Relaxed structures from a DFT study of the aqueous oxidation of the Ge-H bond of GeF3-H by H2O2; 3 further explicit waters, multistep oxidation

They can include metastable forms and fragments. Learned potentials proposed many of the starting structures.

The reactants' complex (3 F, 1 Ge, 9 H and 5 O atoms, singlet), relaxed in B3LYP-D4 in a continuum of water:
18
pbc="F F F"
F -3.203 -0.252 0.11
Ge -2.09 0.878 -0.636
F -3.182 2.055 -1.336
F -1.58 -0.023 -2.062
H -0.956 1.399 0.241
O 0.931 0.859 2.362
O 0.755 1.791 1.276
O 2.292 0.736 -0.647
O -0.255 -1.395 1.498
O 0.688 -1.475 -1.107
H 0.425 0.053 2.058
H 1.386 1.446 0.579
H 3.168 0.449 -0.347
H 1.803 -0.096 -0.849
H 0.015 -1.492 0.555
H -1.223 -1.434 1.496
H -0.019 -1.2 -1.716
H 1.046 -2.299 -1.474

The products' complex (3 F, 1 Ge, 9 H and 5 O atoms, singlet), relaxed in B3LYP-D4 in a continuum of water:
18
pbc="F F F"
F -2.387 -1.003 1.84
Ge -1.105 0.233 1.404
F 0.178 1.5 1.04
F -1.442 1.085 2.926
H -2.835 0.277 -0.133
O 1.43 -0.983 -0.907
O -1.969 0.717 -0.094
O 0.186 -1.029 1.394
O -0.583 -0.265 -2.294
O 2.431 1.329 -0.461
H 3.242 1.347 0.071
H 0.637 -0.751 -1.533
H -0.185 -1.896 1.63
H 0.997 -1.123 -0.001
H -1.151 0.113 -1.578
H -1.094 -0.998 -2.671
H 1.949 -0.103 -0.792
H 1.701 1.55 0.159

An intermediate (3 F, 1 Ge, 9 H and 5 O atoms, singlet), relaxed in B3LYP-D4 in a continuum of water:
18
pbc="F F F"
F 1.314 1.576 0.988
Ge 1.596 1.261 -0.763
F 1.408 3.079 -1.079
F 1.604 -0.579 -0.326
H 3.016 1.187 -1.301
O -0.87 -2.716 0.062
O 0.349 -2.583 0.809
O -1.742 -0.252 -0.275
O 0.057 0.931 -1.67
O -1.17 0.852 1.947
H 0.786 -1.791 0.394
H -1.463 -1.217 -0.211
H -1.573 0.163 0.659
H -0.611 -3.227 -0.729
H -1.06 0.207 -0.891
H -0.287 1.753 -2.059
H -0.25 1.135 1.76
H -1.103 0.222 2.683

An intermediate (3 F, 1 Ge, 9 H and 5 O atoms, singlet), relaxed in B3LYP-D4 in a continuum of water:
18
pbc="F F F"
F -1.926 -1.026 1.056
Ge -1.325 -1.262 -0.627
F -2.989 -1.123 -1.325
F -1.383 -3.071 -0.427
H -0.455 -1.198 -1.876
O 1.722 -1.159 -0.302
O 0.539 -1.243 0.497
O 0.843 0.688 2.179
O -1.215 0.854 -0.603
O 1.354 1.408 -1.128
H 1.672 -0.242 -0.688
H 0.111 1.32 2.092
H 0.632 -0.499 1.194
H 0.82 0.405 3.107
H -1.478 1.255 0.243
H -0.286 1.165 -0.788
H 1.807 2.056 -0.563
H 1.556 1.671 -2.041

An intermediate (3 F, 1 Ge, 9 H and 5 O atoms, singlet), relaxed in B3LYP-D4 in a continuum of water:
18
pbc="F F F"
F 0.798 -1.641 0.038
Ge -0.869 -1.048 -0.47
F -2.554 -0.245 -0.609
F -0.198 0 -1.838
H -1.259 -2.281 -1.282
O -1.295 1.513 0.771
O -0.503 0.305 0.866
O 2.24 1.095 -1.578
O -1.668 -2.074 1.261
O 1.831 1.171 0.903
H -2.107 1.177 0.327
H 1.36 0.72 -1.82
H 2.285 1.962 -2.012
H 2.079 1.217 -0.113
H -1.337 -1.722 2.106
H -1.466 -3.026 1.269
H 1.827 2.079 1.255
H 0.835 0.799 0.925
